Relaxed crystal structures

HfTi3N (C2/m), relaxed in r2SCAN:
{"group": "C2/m", "cell": {"a": 7.298, "b": 9.117, "c": 5.836, "beta": 125.72}, "sites": [["Ti", "4i", 0.0567, 0, 0.3053], ["Ti", "8j", 0.251, 0.2282, 0.7459], ["Hf", "4i", 0.4358, 0, 0.2022], ["N", "4i", 0.2426, 0, 0.7414]]}

Ta3GaN (Cmcm), relaxed in r2SCAN:
{"group": "Cmcm", "cell": {"a": 3.272, "b": 10.545, "c": 8.267}, "sites": [["Ta", "4c", 0, 0.0465, 0.25], ["Ta", "8f", 0, 0.3644, 0.0505], ["Ga", "4c", 0, 0.7428, 0.25], ["N", "4a", 0, 0, 0]]}
